Relaxed structures from a DFT study of the reaction O-Co(C5H5)* + H2O → O-Co(OH)* + CpH (co-reactant's ligand exchange; following O-H* + CoCp2 → O-Co(C5H5)* + CpH; the grafted Co is bonded to one O and one OH of the surface) on α-cristobalite SiO2(101) with 4.9 single silanols per nm²

They can include metastable forms and reference structures, such as a clean host or a free molecule. Learned potentials proposed many of the starting structures, and made any amorphous part.

A slab (C5CoH22O65Si32, net moment 1 μB), relaxed in r2SCAN+rVV10 with the first 40 atoms held:
125
Lattice="12.8567 0 0 -2.0524 12.6918 0 0 0 25" pbc="T T F"
H 7.08 2.814 6
H 3.353 5.987 6
H -0.375 9.16 6
H 8.755 12.333 6
H 1.73 0.184 6.474
H 10.859 3.357 6.474
H 7.132 6.53 6.474
H 3.405 9.703 6.474
O 5.86 1.102 7.332
O 2.133 4.275 7.332
O 11.262 7.448 7.332
O 7.535 10.621 7.332
Si 6.589 2.542 7.355
Si 2.862 5.715 7.355
Si -0.866 8.888 7.355
Si 8.264 12.061 7.355
Si 2.254 0.294 7.843
O 9.266 0.518 7.774
Si 11.383 3.467 7.843
O 5.539 3.691 7.774
Si 7.656 6.64 7.843
O 1.812 6.864 7.774
Si 3.929 9.813 7.843
O 10.942 10.037 7.774
O 0 2.816 7.898
O 9.129 5.989 7.898
O 5.402 9.162 7.898
O 1.675 12.335 7.898
Si 5.232 0.017 8.345
O 2.383 1.84 8.29
Si 1.505 3.19 8.345
O 11.512 5.013 8.29
Si 10.634 6.363 8.345
O 7.785 8.186 8.29
Si 6.907 9.536 8.345
O 4.058 11.358 8.29
O 7.806 2.577 8.414
O 4.078 5.75 8.414
O 0.351 8.923 8.414
O 9.48 12.096 8.414
Si 9.109 1.721 8.845
Si 10.778 11.238 8.849
O 10.407 2.679 8.863
Si 5.377 4.89 8.858
O 6.678 5.848 8.864
Si 1.647 8.066 8.853
O 2.957 9.013 8.865
O -0.776 12.192 8.864
O 5.288 0.648 9.824
O 1.543 3.834 9.824
O 10.656 7.008 9.824
O 6.896 10.152 9.841
O 8.95 1.136 10.342
O 1.422 7.497 10.347
O 10.549 10.664 10.339
O 5.193 4.32 10.361
O 0.115 2.15 11.23
O 9.167 5.379 11.238
O 1.793 11.655 11.227
Si 4.609 0.38 11.26
Si 0.892 3.571 11.27
Si 9.987 6.774 11.268
Si 6.278 9.945 11.314
O 5.503 8.524 11.371
O 3.586 1.595 11.558
O -0.136 4.767 11.617
O 8.995 7.995 11.622
O 5.273 11.161 11.67
Si -1.747 10.851 11.847
Si 9.455 1.392 11.858
Si 5.662 4.499 11.903
Si 1.914 7.707 11.875
O -0.287 10.206 11.989
O 10.91 0.762 12.138
O 7.146 3.908 12.139
O 3.379 7.05 12.061
O 9.566 2.964 12.197
O -1.623 12.415 12.239
O 5.754 6.064 12.306
O 2.067 9.253 12.285
O 5.768 0.432 12.396
Si 12.468 1.105 12.367
O 2.048 3.572 12.402
Si 8.689 4.31 12.364
O 11.15 6.754 12.395
Si 4.901 7.429 12.406
O 7.472 9.999 12.405
Si 1.23 10.655 12.398
Si 3.36 2.677 12.74
Si -0.379 5.898 12.749
O 8.393 0.649 12.824
O 4.627 3.682 12.844
O 0.879 6.908 12.838
Si 8.783 9.124 12.766
O 10.076 10.092 12.843
Si 5.074 12.344 12.758
O -0.145 1.769 13.837
O 8.92 4.95 13.843
O 1.401 11.368 13.807
O 4.947 8.031 13.928
H 0.772 1.741 14.148
O 3.021 1.884 14.122
H 3.29 0.952 14.167
H 9.83 4.928 14.168
O -0.719 5.19 14.178
O 8.433 8.442 14.2
H -0.341 4.319 14.338
H 5.824 8.155 14.311
H -0.923 8.645 14.253
O 4.898 11.722 14.264
H 8.891 7.634 14.446
H 5.669 11.777 14.834
H 3.503 9.107 14.859
H 3.64 10.636 14.875
C -0.522 9.041 15.172
H -1.43 11.089 15.245
O 3.158 9.899 15.304
Co 1.205 10.188 15.27
C -0.787 10.35 15.7
H 0.855 7.443 15.872
C 0.417 8.419 16.018
C -0.052 10.507 16.912
C 0.723 9.338 17.084
H -0.038 11.382 17.542
H 1.449 9.169 17.865

A slab (C5CoH20O64Si32, net moment 1 μB), relaxed in r2SCAN+rVV10 with the first 40 atoms held:
122
Lattice="12.8567 0 0 -2.0524 12.6918 0 0 0 25" pbc="T T F"
H 7.08 2.814 6
H 3.353 5.987 6
H -0.375 9.16 6
H 8.755 12.333 6
H 1.73 0.184 6.474
H 10.859 3.357 6.474
H 7.132 6.53 6.474
H 3.405 9.703 6.474
O 5.86 1.102 7.332
O 2.133 4.275 7.332
O 11.262 7.448 7.332
O 7.535 10.621 7.332
Si 6.589 2.542 7.355
Si 2.862 5.715 7.355
Si -0.866 8.888 7.355
Si 8.264 12.061 7.355
Si 2.254 0.294 7.843
O 9.266 0.518 7.774
Si 11.383 3.467 7.843
O 5.539 3.691 7.774
Si 7.656 6.64 7.843
O 1.812 6.864 7.774
Si 3.929 9.813 7.843
O 10.942 10.037 7.774
O 0 2.816 7.898
O 9.129 5.989 7.898
O 5.402 9.162 7.898
O 1.675 12.335 7.898
Si 5.232 0.017 8.345
O 2.383 1.84 8.29
Si 1.505 3.19 8.345
O 11.512 5.013 8.29
Si 10.634 6.363 8.345
O 7.785 8.186 8.29
Si 6.907 9.536 8.345
O 4.058 11.358 8.29
O 7.806 2.577 8.414
O 4.078 5.75 8.414
O 0.351 8.923 8.414
O 9.48 12.096 8.414
Si 9.104 1.719 8.853
O 10.406 2.675 8.865
Si 5.377 4.89 8.854
O 6.679 5.848 8.864
Si 1.652 8.067 8.858
O 2.956 9.018 8.862
Si 10.781 11.238 8.854
O -0.778 12.198 8.862
O 5.271 0.692 9.8
O 1.517 3.822 9.831
O 10.644 7 9.827
O 6.907 10.173 9.829
O 5.18 4.306 10.349
O 8.915 1.148 10.357
O 1.473 7.517 10.368
O 10.592 10.663 10.352
O 1.701 11.712 11.121
Si 4.528 0.434 11.203
O -0.012 2.226 11.258
Si 0.832 3.61 11.273
O 9.144 5.377 11.251
Si 9.953 6.781 11.262
O 5.447 8.535 11.281
Si 6.233 9.949 11.273
O 3.515 1.655 11.497
O -0.14 4.861 11.592
O 8.952 8.01 11.581
O 5.214 11.163 11.603
Si 9.361 1.38 11.897
Si 5.614 4.518 11.895
Si 1.906 7.782 11.911
Si 11.067 10.902 11.885
O 10.821 0.772 12.195
O 7.093 3.937 12.172
O 3.364 7.158 12.221
O -0.319 10.321 12.159
O -1.707 12.478 12.228
O 5.692 0.488 12.335
O 9.467 2.948 12.257
O 5.71 6.087 12.255
O 2.029 9.345 12.266
Si 12.374 1.157 12.391
O 1.974 3.583 12.421
Si 8.638 4.328 12.387
O 11.103 6.795 12.401
Si 4.926 7.487 12.414
O 7.399 9.992 12.398
Si 1.234 10.762 12.38
Si 3.302 2.698 12.72
Si -0.404 5.969 12.745
Si 8.73 9.129 12.733
Si 4.946 12.328 12.689
O 8.287 0.596 12.834
O 4.56 3.716 12.827
O 0.832 7.005 12.849
O 10 10.122 12.831
O 1.586 11.572 13.704
O -0.22 1.81 13.862
O 8.884 5.004 13.851
O 5.224 8.127 13.884
H 3.273 0.918 14.072
O 3.011 1.858 14.081
O 8.376 8.396 14.148
O 4.57 11.609 14.14
H 0.695 1.755 14.172
H 9.795 4.966 14.175
O -0.738 5.232 14.16
H 6.155 8.107 14.152
H -0.332 4.374 14.324
H 8.771 7.533 14.311
H 5.189 10.929 14.432
Co 2.778 10.987 15.038
H 2.641 8.153 15.409
C 2.621 9.09 15.943
H 0.469 9.692 15.873
C 1.477 9.903 16.195
H 4.768 9.457 16.36
C 3.742 9.789 16.439
C 1.896 11.075 16.911
C 3.296 11.01 17.058
H 1.256 11.883 17.23
H 3.927 11.753 17.522

A slab (C5CoH20O64Si32, net moment 3 μB), relaxed in r2SCAN+rVV10 with the first 40 atoms held:
122
Lattice="12.8567 0 0 -2.0524 12.6918 0 0 0 25" pbc="T T F"
H 7.08 2.814 6
H 3.353 5.987 6
H -0.375 9.16 6
H 8.755 12.333 6
H 1.73 0.184 6.474
H 10.859 3.357 6.474
H 7.132 6.53 6.474
H 3.405 9.703 6.474
O 5.86 1.102 7.332
O 2.133 4.275 7.332
O 11.262 7.448 7.332
O 7.535 10.621 7.332
Si 6.589 2.542 7.355
Si 2.862 5.715 7.355
Si -0.866 8.888 7.355
Si 8.264 12.061 7.355
Si 2.254 0.294 7.843
O 9.266 0.518 7.774
Si 11.383 3.467 7.843
O 5.539 3.691 7.774
Si 7.656 6.64 7.843
O 1.812 6.864 7.774
Si 3.929 9.813 7.843
O 10.942 10.037 7.774
O 0 2.816 7.898
O 9.129 5.989 7.898
O 5.402 9.162 7.898
O 1.675 12.335 7.898
Si 5.232 0.017 8.345
O 2.383 1.84 8.29
Si 1.505 3.19 8.345
O 11.512 5.013 8.29
Si 10.634 6.363 8.345
O 7.785 8.186 8.29
Si 6.907 9.536 8.345
O 4.058 11.358 8.29
O 7.806 2.577 8.414
O 4.078 5.75 8.414
O 0.351 8.923 8.414
O 9.48 12.096 8.414
Si 9.105 1.719 8.854
O 10.407 2.674 8.865
Si 5.377 4.892 8.858
O 6.681 5.846 8.864
Si 1.65 8.068 8.859
O 2.958 9.017 8.862
Si 10.779 11.238 8.853
O -0.777 12.194 8.863
O 5.269 0.666 9.816
O 1.52 3.822 9.829
O 10.644 6.996 9.828
O 6.94 10.172 9.823
O 10.568 10.665 10.348
O 8.911 1.146 10.356
O 5.18 4.339 10.366
O 1.456 7.538 10.375
Si 4.55 0.397 11.231
O 0.02 2.187 11.244
O 9.169 5.343 11.249
O 5.474 8.495 11.228
Si 6.252 9.915 11.25
O 1.725 11.673 11.164
Si 0.838 3.587 11.268
Si 9.962 6.758 11.265
O 3.541 1.617 11.54
O -0.155 4.819 11.597
O 8.947 7.972 11.594
O 5.219 11.121 11.555
Si 9.361 1.354 11.898
Si 5.615 4.529 11.916
Si 1.897 7.768 11.921
Si 11.051 10.877 11.881
O -0.337 10.274 12.112
O 10.831 0.758 12.173
O 7.095 3.945 12.176
O 3.37 7.155 12.177
O -1.705 12.448 12.25
O 9.452 2.918 12.285
O 5.707 6.091 12.327
O 2.013 9.32 12.339
O 5.715 0.425 12.367
Si 12.383 1.135 12.384
O 1.989 3.573 12.406
Si 8.646 4.312 12.395
O 11.115 6.777 12.399
Si 4.922 7.498 12.392
O 7.395 9.957 12.394
Si 1.197 10.729 12.403
Si 3.31 2.691 12.732
Si -0.404 5.933 12.747
Si 8.724 9.097 12.742
Si 4.979 12.25 12.682
O 8.303 0.54 12.827
O 4.568 3.708 12.838
O 0.845 6.952 12.847
O 9.991 10.094 12.829
O 1.441 11.547 13.746
O -0.226 1.811 13.848
O 5.18 8.245 13.828
O 8.894 5 13.853
H 3.19 0.928 14.095
O 2.999 1.882 14.11
O 4.633 11.45 14.093
H 0.685 1.763 14.171
H 9.806 4.966 14.176
O -0.749 5.197 14.16
H 6.086 8.177 14.163
O 8.368 8.373 14.158
H 4.979 10.546 14.158
H -0.369 4.325 14.313
H 8.746 7.501 14.32
Co 2.711 11.472 15.124
C 4.307 0.05 16.919
H 6.536 0.133 16.939
H 4.028 1.091 16.854
H 0.29 11.696 16.889
H 1.742 9.442 17.009
C 2.132 10.448 16.986
C 3.508 10.812 16.997
C 1.365 11.641 16.962
C 3.58 12.235 16.957
H 4.344 10.13 17.053

A slab (CoH16O65Si32, net moment 1 μB), relaxed in r2SCAN+rVV10 with the first 40 atoms held:
114
Lattice="12.8567 0 0 -2.0524 12.6918 0 0 0 25" pbc="T T F"
H 7.08 2.814 6
H 3.353 5.987 6
H -0.375 9.16 6
H 8.755 12.333 6
H 1.73 0.184 6.474
H 10.859 3.357 6.474
H 7.132 6.53 6.474
H 3.405 9.703 6.474
O 5.86 1.102 7.332
O 2.133 4.275 7.332
O 11.262 7.448 7.332
O 7.535 10.621 7.332
Si 6.589 2.542 7.355
Si 2.862 5.715 7.355
Si -0.866 8.888 7.355
Si 8.264 12.061 7.355
Si 2.254 0.294 7.843
O 9.266 0.518 7.774
Si 11.383 3.467 7.843
O 5.539 3.691 7.774
Si 7.656 6.64 7.843
O 1.812 6.864 7.774
Si 3.929 9.813 7.843
O 10.942 10.037 7.774
O 0 2.816 7.898
O 9.129 5.989 7.898
O 5.402 9.162 7.898
O 1.675 12.335 7.898
Si 5.232 0.017 8.345
O 2.383 1.84 8.29
Si 1.505 3.19 8.345
O 11.512 5.013 8.29
Si 10.634 6.363 8.345
O 7.785 8.186 8.29
Si 6.907 9.536 8.345
O 4.058 11.358 8.29
O 7.806 2.577 8.414
O 4.078 5.75 8.414
O 0.351 8.923 8.414
O 9.48 12.096 8.414
Si 9.112 1.727 8.834
O 10.409 2.682 8.863
Si 5.374 4.894 8.863
O 6.681 5.843 8.862
Si 1.643 8.062 8.854
O 2.953 9.013 8.865
Si 10.775 11.237 8.85
O -0.774 12.188 8.863
O 1.54 3.829 9.823
O 10.645 7.017 9.818
O 6.957 10.119 9.849
O 5.32 0.578 9.875
O 8.947 1.147 10.327
O 1.382 7.481 10.335
O 10.51 10.689 10.341
O 5.169 4.349 10.373
O 1.694 11.586 11.142
O 0.066 2.151 11.2
O 9.12 5.415 11.219
Si 4.564 0.27 11.265
Si 0.872 3.556 11.259
Si 9.971 6.791 11.263
O 5.452 8.486 11.288
Si 6.303 9.854 11.295
O 3.632 1.528 11.616
O -0.145 4.752 11.614
O 8.996 8.023 11.624
O 5.353 11.143 11.595
Si 9.429 1.456 11.835
Si 5.622 4.535 11.923
Si 1.862 7.673 11.869
Si 11.019 10.887 11.864
O 3.338 7.051 12.024
O -0.4 10.194 12.015
O 7.107 3.933 12.131
O 10.856 0.791 12.161
O 9.538 3.019 12.173
O -1.665 12.451 12.242
O 1.952 9.227 12.281
Si 12.421 1.137 12.366
O 2.038 3.51 12.377
Si 8.644 4.358 12.356
O 5.694 6.087 12.367
O 11.134 6.732 12.379
Si 4.846 7.469 12.422
Si 1.118 10.62 12.353
O 5.656 0.11 12.539
O 7.403 9.88 12.474
Si 5.162 12.275 12.701
O 8.289 0.752 12.754
Si 3.355 2.651 12.758
O 4.605 3.671 12.847
Si -0.413 5.87 12.758
O 0.852 6.871 12.848
Si 8.784 9.095 12.825
O 9.971 10.183 12.86
O 1.289 11.408 13.74
O -0.203 1.842 13.816
O 8.835 4.995 13.834
O 4.991 8.151 13.87
H 3.106 0.907 14.137
Co 3.104 11.404 14.095
H 0.69 1.783 14.181
O 3.033 1.874 14.151
O -0.77 5.145 14.168
H 9.739 5.1 14.161
O 5.056 11.655 14.237
H -0.461 4.241 14.299
O 8.725 8.411 14.282
H 4.279 8.714 14.275
H 8.199 7.616 14.403
H 5.543 10.858 14.488
H 2.36 9.436 15.024
O 3.23 9.85 14.973

A slab (CoH16O65Si32, net moment 1 μB), relaxed in r2SCAN+rVV10 with the first 40 atoms held:
114
Lattice="12.8567 0 0 -2.0524 12.6918 0 0 0 25" pbc="T T F"
H 7.08 2.814 6
H 3.353 5.987 6
H -0.375 9.16 6
H 8.755 12.333 6
H 1.73 0.184 6.474
H 10.859 3.357 6.474
H 7.132 6.53 6.474
H 3.405 9.703 6.474
O 5.86 1.102 7.332
O 2.133 4.275 7.332
O 11.262 7.448 7.332
O 7.535 10.621 7.332
Si 6.589 2.542 7.355
Si 2.862 5.715 7.355
Si -0.866 8.888 7.355
Si 8.264 12.061 7.355
Si 2.254 0.294 7.843
O 9.266 0.518 7.774
Si 11.383 3.467 7.843
O 5.539 3.691 7.774
Si 7.656 6.64 7.843
O 1.812 6.864 7.774
Si 3.929 9.813 7.843
O 10.942 10.037 7.774
O 0 2.816 7.898
O 9.129 5.989 7.898
O 5.402 9.162 7.898
O 1.675 12.335 7.898
Si 5.232 0.017 8.345
O 2.383 1.84 8.29
Si 1.505 3.19 8.345
O 11.512 5.013 8.29
Si 10.634 6.363 8.345
O 7.785 8.186 8.29
Si 6.907 9.536 8.345
O 4.058 11.358 8.29
O 7.806 2.577 8.414
O 4.078 5.75 8.414
O 0.351 8.923 8.414
O 9.48 12.096 8.414
Si 9.113 1.727 8.833
O 10.409 2.682 8.863
Si 5.374 4.894 8.862
O 6.68 5.844 8.862
Si 1.644 8.062 8.854
O 2.953 9.014 8.865
Si 10.775 11.238 8.851
O -0.774 12.188 8.863
O 1.541 3.832 9.821
O 10.641 7.017 9.82
O 6.954 10.122 9.848
O 5.318 0.58 9.874
O 8.951 1.141 10.325
O 1.391 7.479 10.335
O 10.512 10.689 10.342
O 5.168 4.343 10.369
O 1.693 11.594 11.149
O 0.067 2.158 11.201
O 9.111 5.43 11.234
Si 4.564 0.279 11.267
Si 0.871 3.564 11.258
Si 9.97 6.801 11.269
O 5.447 8.5 11.295
Si 6.3 9.867 11.294
O 3.632 1.537 11.617
O -0.145 4.761 11.612
O 9.003 8.04 11.628
O 5.354 11.159 11.594
Si 9.435 1.46 11.83
Si 5.627 4.533 11.917
Si 1.869 7.675 11.87
Si 11.024 10.892 11.864
O 3.344 7.055 12.037
O -0.397 10.196 12.017
O 7.109 3.923 12.123
O 10.86 0.794 12.162
O 9.547 3.026 12.151
O -1.659 12.456 12.237
O 5.707 6.087 12.347
O 1.958 9.231 12.275
Si 12.425 1.141 12.365
O 2.038 3.521 12.376
Si 8.644 4.356 12.357
O 11.136 6.739 12.381
Si 4.857 7.467 12.423
Si 1.121 10.622 12.356
O 5.657 0.123 12.538
O 7.402 9.897 12.471
Si 5.162 12.292 12.7
O 8.293 0.766 12.754
Si 3.355 2.661 12.758
O 4.606 3.68 12.847
Si -0.411 5.876 12.758
O 0.855 6.877 12.847
Si 8.782 9.113 12.827
O 9.977 10.191 12.865
O 1.295 11.399 13.748
O -0.198 1.844 13.817
O 8.822 4.963 13.846
O 5.025 8.126 13.88
H 3.112 0.922 14.146
Co 3.108 11.397 14.102
H 0.698 1.792 14.177
O 3.028 1.889 14.152
H 9.719 5.114 14.169
O -0.762 5.151 14.169
O 5.055 11.675 14.238
H -0.461 4.244 14.295
O 8.709 8.439 14.288
H 4.325 8.708 14.283
H 8.048 7.761 14.453
H 5.566 10.899 14.505
H 2.402 9.395 14.998
O 3.262 9.832 14.961

A slab (CoH16O65Si32, net moment 1 μB), relaxed in r2SCAN+rVV10 with the first 40 atoms held:
114
Lattice="12.8567 0 0 -2.0524 12.6918 0 0 0 25" pbc="T T F"
H 7.08 2.814 6
H 3.353 5.987 6
H -0.375 9.16 6
H 8.755 12.333 6
H 1.73 0.184 6.474
H 10.859 3.357 6.474
H 7.132 6.53 6.474
H 3.405 9.703 6.474
O 5.86 1.102 7.332
O 2.133 4.275 7.332
O 11.262 7.448 7.332
O 7.535 10.621 7.332
Si 6.589 2.542 7.355
Si 2.862 5.715 7.355
Si -0.866 8.888 7.355
Si 8.264 12.061 7.355
Si 2.254 0.294 7.843
O 9.266 0.518 7.774
Si 11.383 3.467 7.843
O 5.539 3.691 7.774
Si 7.656 6.64 7.843
O 1.812 6.864 7.774
Si 3.929 9.813 7.843
O 10.942 10.037 7.774
O 0 2.816 7.898
O 9.129 5.989 7.898
O 5.402 9.162 7.898
O 1.675 12.335 7.898
Si 5.232 0.017 8.345
O 2.383 1.84 8.29
Si 1.505 3.19 8.345
O 11.512 5.013 8.29
Si 10.634 6.363 8.345
O 7.785 8.186 8.29
Si 6.907 9.536 8.345
O 4.058 11.358 8.29
O 7.806 2.577 8.414
O 4.078 5.75 8.414
O 0.351 8.923 8.414
O 9.48 12.096 8.414
Si 9.111 1.726 8.837
O 10.408 2.681 8.863
Si 5.375 4.891 8.859
O 6.679 5.845 8.864
Si 1.649 8.067 8.865
O 2.957 9.017 8.86
Si 10.771 11.235 8.852
O -0.776 12.186 8.864
O 1.517 3.818 9.829
O 10.659 7.011 9.819
O 6.932 10.153 9.835
O 5.318 0.599 9.861
O 8.938 1.148 10.331
O 10.479 10.673 10.335
O 5.174 4.31 10.355
O 1.456 7.537 10.38
O 1.673 11.602 11.091
Si 4.526 0.296 11.232
O 0.029 2.164 11.239
O 9.122 5.39 11.198
Si 9.961 6.775 11.246
Si 0.847 3.565 11.271
O 5.459 8.489 11.254
Si 6.269 9.885 11.274
O 3.581 1.554 11.554
O -0.149 4.786 11.617
O 8.964 7.998 11.577
O 5.283 11.13 11.612
Si 9.393 1.433 11.853
Si 5.612 4.499 11.907
Si 1.874 7.766 11.937
Si 10.985 10.863 11.861
O -0.421 10.201 11.993
O 10.821 0.779 12.187
O 9.516 2.997 12.201
O 7.105 3.932 12.151
O 3.352 7.176 12.197
O -1.725 12.426 12.24
O 5.677 6.061 12.304
Si 1.074 10.704 12.347
Si 12.386 1.125 12.388
O 2.018 3.531 12.384
Si 8.646 4.35 12.352
O 11.103 6.748 12.387
Si 4.912 7.479 12.418
O 1.928 9.319 12.361
O 7.395 9.925 12.428
O 5.611 0.163 12.507
Si 3.324 2.639 12.738
Si 5.091 12.265 12.722
O 8.243 0.725 12.754
O 4.591 3.647 12.833
Si -0.418 5.91 12.754
O 0.831 6.926 12.849
Si 8.726 9.07 12.769
O 9.962 10.103 12.858
O 1.156 11.624 13.656
O -0.219 1.8 13.848
O 8.896 5.033 13.81
O 5.199 8.173 13.859
H 3.033 0.848 14.042
O 3.008 1.825 14.105
H 9.801 4.974 14.148
H 0.679 1.733 14.199
O -0.789 5.191 14.167
H 6.092 8.079 14.213
O 8.398 8.306 14.164
Co 2.955 11.69 14.156
H 8.753 7.419 14.293
O 4.96 11.683 14.263
H -0.375 4.346 14.369
H 5.172 10.764 14.483
O 2.866 10.534 15.459
H 1.958 10.239 15.596

A slab (CoH16O65Si32, net moment 3 μB), relaxed in r2SCAN+rVV10 with the first 40 atoms held:
114
Lattice="12.8567 0 0 -2.0524 12.6918 0 0 0 25" pbc="T T F"
H 7.08 2.814 6
H 3.353 5.987 6
H -0.375 9.16 6
H 8.755 12.333 6
H 1.73 0.184 6.474
H 10.859 3.357 6.474
H 7.132 6.53 6.474
H 3.405 9.703 6.474
O 5.86 1.102 7.332
O 2.133 4.275 7.332
O 11.262 7.448 7.332
O 7.535 10.621 7.332
Si 6.589 2.542 7.355
Si 2.862 5.715 7.355
Si -0.866 8.888 7.355
Si 8.264 12.061 7.355
Si 2.254 0.294 7.843
O 9.266 0.518 7.774
Si 11.383 3.467 7.843
O 5.539 3.691 7.774
Si 7.656 6.64 7.843
O 1.812 6.864 7.774
Si 3.929 9.813 7.843
O 10.942 10.037 7.774
O 0 2.816 7.898
O 9.129 5.989 7.898
O 5.402 9.162 7.898
O 1.675 12.335 7.898
Si 5.232 0.017 8.345
O 2.383 1.84 8.29
Si 1.505 3.19 8.345
O 11.512 5.013 8.29
Si 10.634 6.363 8.345
O 7.785 8.186 8.29
Si 6.907 9.536 8.345
O 4.058 11.358 8.29
O 7.806 2.577 8.414
O 4.078 5.75 8.414
O 0.351 8.923 8.414
O 9.48 12.096 8.414
Si 9.109 1.721 8.851
O 10.407 2.678 8.865
Si 5.378 4.895 8.855
O 6.68 5.85 8.862
Si 1.649 8.062 8.851
O 2.951 9.021 8.862
Si 10.778 11.236 8.855
O -0.776 12.192 8.863
O 1.512 3.843 9.815
O 10.65 7.013 9.82
O 6.949 10.189 9.816
O 5.225 0.626 9.853
O 1.46 7.444 10.329
O 10.564 10.655 10.345
O 8.938 1.15 10.357
O 5.201 4.346 10.364
O 9.177 5.369 11.236
O 5.428 8.546 11.191
Si 6.25 9.936 11.235
Si 4.517 0.442 11.296
O 0.066 2.186 11.25
Si 0.836 3.614 11.256
Si 9.969 6.783 11.258
O 1.642 11.751 11.324
O 5.238 11.165 11.542
O -0.196 4.818 11.574
O 8.95 7.994 11.581
O 3.6 1.712 11.658
Si 9.412 1.389 11.889
Si 5.658 4.589 11.902
Si 1.915 7.708 11.861
Si 11.046 10.861 11.88
O 3.391 7.107 12.14
O -0.365 10.206 12.116
O 10.871 0.786 12.188
O 7.122 3.967 12.171
O 2.032 9.281 12.154
O -1.677 12.432 12.229
O 9.491 2.952 12.261
O 5.792 6.162 12.259
Si 12.438 1.133 12.393
O 1.995 3.673 12.372
Si 8.673 4.338 12.387
O 11.121 6.803 12.392
Si 4.927 7.52 12.353
O 7.375 9.955 12.394
Si 1.17 10.63 12.431
O 5.698 0.392 12.45
Si -0.409 5.937 12.73
Si 8.712 9.102 12.741
Si 5.038 12.282 12.674
O 8.33 0.594 12.816
Si 3.32 2.847 12.804
O 0.864 6.93 12.817
O 9.963 10.116 12.832
O 4.592 3.85 12.856
O 8.929 5.023 13.843
O 5.162 8.272 13.79
O -0.146 1.79 13.855
O 1.433 11.142 13.911
O -0.761 5.214 14.147
H 6.058 8.186 14.149
O 8.353 8.367 14.149
O 4.712 11.504 14.115
H 0.772 1.77 14.168
O 2.952 2.21 14.229
H 9.841 4.982 14.165
H 4.928 10.559 14.175
H 8.735 7.497 14.31
H -0.312 4.388 14.354
Co 2.803 12.162 14.557
H 3.68 1.816 14.806
O 4.845 1.044 15.497
H 4.787 1.006 16.454

A slab (CoH16O65Si32, net moment 3 μB), relaxed in r2SCAN+rVV10 with the first 40 atoms held:
114
Lattice="12.8567 0 0 -2.0524 12.6918 0 0 0 25" pbc="T T F"
H 7.08 2.814 6
H 3.353 5.987 6
H -0.375 9.16 6
H 8.755 12.333 6
H 1.73 0.184 6.474
H 10.859 3.357 6.474
H 7.132 6.53 6.474
H 3.405 9.703 6.474
O 5.86 1.102 7.332
O 2.133 4.275 7.332
O 11.262 7.448 7.332
O 7.535 10.621 7.332
Si 6.589 2.542 7.355
Si 2.862 5.715 7.355
Si -0.866 8.888 7.355
Si 8.264 12.061 7.355
Si 2.254 0.294 7.843
O 9.266 0.518 7.774
Si 11.383 3.467 7.843
O 5.539 3.691 7.774
Si 7.656 6.64 7.843
O 1.812 6.864 7.774
Si 3.929 9.813 7.843
O 10.942 10.037 7.774
O 0 2.816 7.898
O 9.129 5.989 7.898
O 5.402 9.162 7.898
O 1.675 12.335 7.898
Si 5.232 0.017 8.345
O 2.383 1.84 8.29
Si 1.505 3.19 8.345
O 11.512 5.013 8.29
Si 10.634 6.363 8.345
O 7.785 8.186 8.29
Si 6.907 9.536 8.345
O 4.058 11.358 8.29
O 7.806 2.577 8.414
O 4.078 5.75 8.414
O 0.351 8.923 8.414
O 9.48 12.096 8.414
Si 9.107 1.721 8.847
O 10.408 2.677 8.864
Si 5.377 4.89 8.854
O 6.678 5.849 8.863
Si 1.651 8.065 8.856
O 2.954 9.02 8.863
Si 10.779 11.237 8.854
O -0.776 12.194 8.863
O 5.264 0.658 9.821
O 1.527 3.837 9.822
O 10.651 7.012 9.82
O 6.897 10.171 9.833
O 8.931 1.144 10.347
O 5.191 4.297 10.346
O 1.467 7.491 10.355
O 10.574 10.668 10.351
Si 4.559 0.419 11.248
O 0.071 2.191 11.247
O 9.149 5.393 11.234
O 1.723 11.702 11.227
Si 0.858 3.607 11.268
Si 9.966 6.791 11.258
O 5.449 8.549 11.313
Si 6.247 9.955 11.29
O 3.554 1.643 11.556
O -0.155 4.82 11.598
O 8.969 8.018 11.586
O 5.248 11.182 11.641
Si 9.423 1.403 11.868
Si 5.654 4.516 11.884
Si 1.919 7.724 11.896
Si 11.07 10.881 11.881
O 7.131 3.918 12.146
O -0.325 10.255 12.105
O 10.876 0.775 12.15
O 9.536 2.973 12.208
O 5.761 6.088 12.227
O 3.384 7.104 12.17
O -1.661 12.45 12.241
O 2.039 9.289 12.255
O 5.724 0.458 12.382
Si 12.429 1.139 12.382
O 2.017 3.62 12.398
Si 8.673 4.329 12.367
O 11.12 6.79 12.39
Si 4.934 7.461 12.408
O 7.42 9.995 12.403
Si 1.21 10.682 12.401
Si 3.331 2.735 12.735
Si -0.406 5.94 12.745
Si 8.741 9.126 12.747
Si 5.03 12.363 12.719
O 8.352 0.649 12.827
O 4.605 3.729 12.834
O 0.855 6.945 12.837
O 10.012 10.119 12.843
O -0.195 1.804 13.85
O 8.911 4.985 13.837
O 1.477 11.369 13.824
O 5.171 8.058 13.905
O 2.995 1.959 14.126
H 3.293 1.042 14.204
H 0.711 1.761 14.188
H 9.819 4.948 14.169
O -0.768 5.22 14.16
H 6.092 8.104 14.196
O 8.374 8.401 14.158
O 4.722 11.735 14.219
H -0.327 4.392 14.375
H 8.81 7.571 14.374
H 5.421 11.322 14.74
Co 2.926 10.821 14.809
H 4.089 8.987 15.6
O 3.696 9.766 16.016
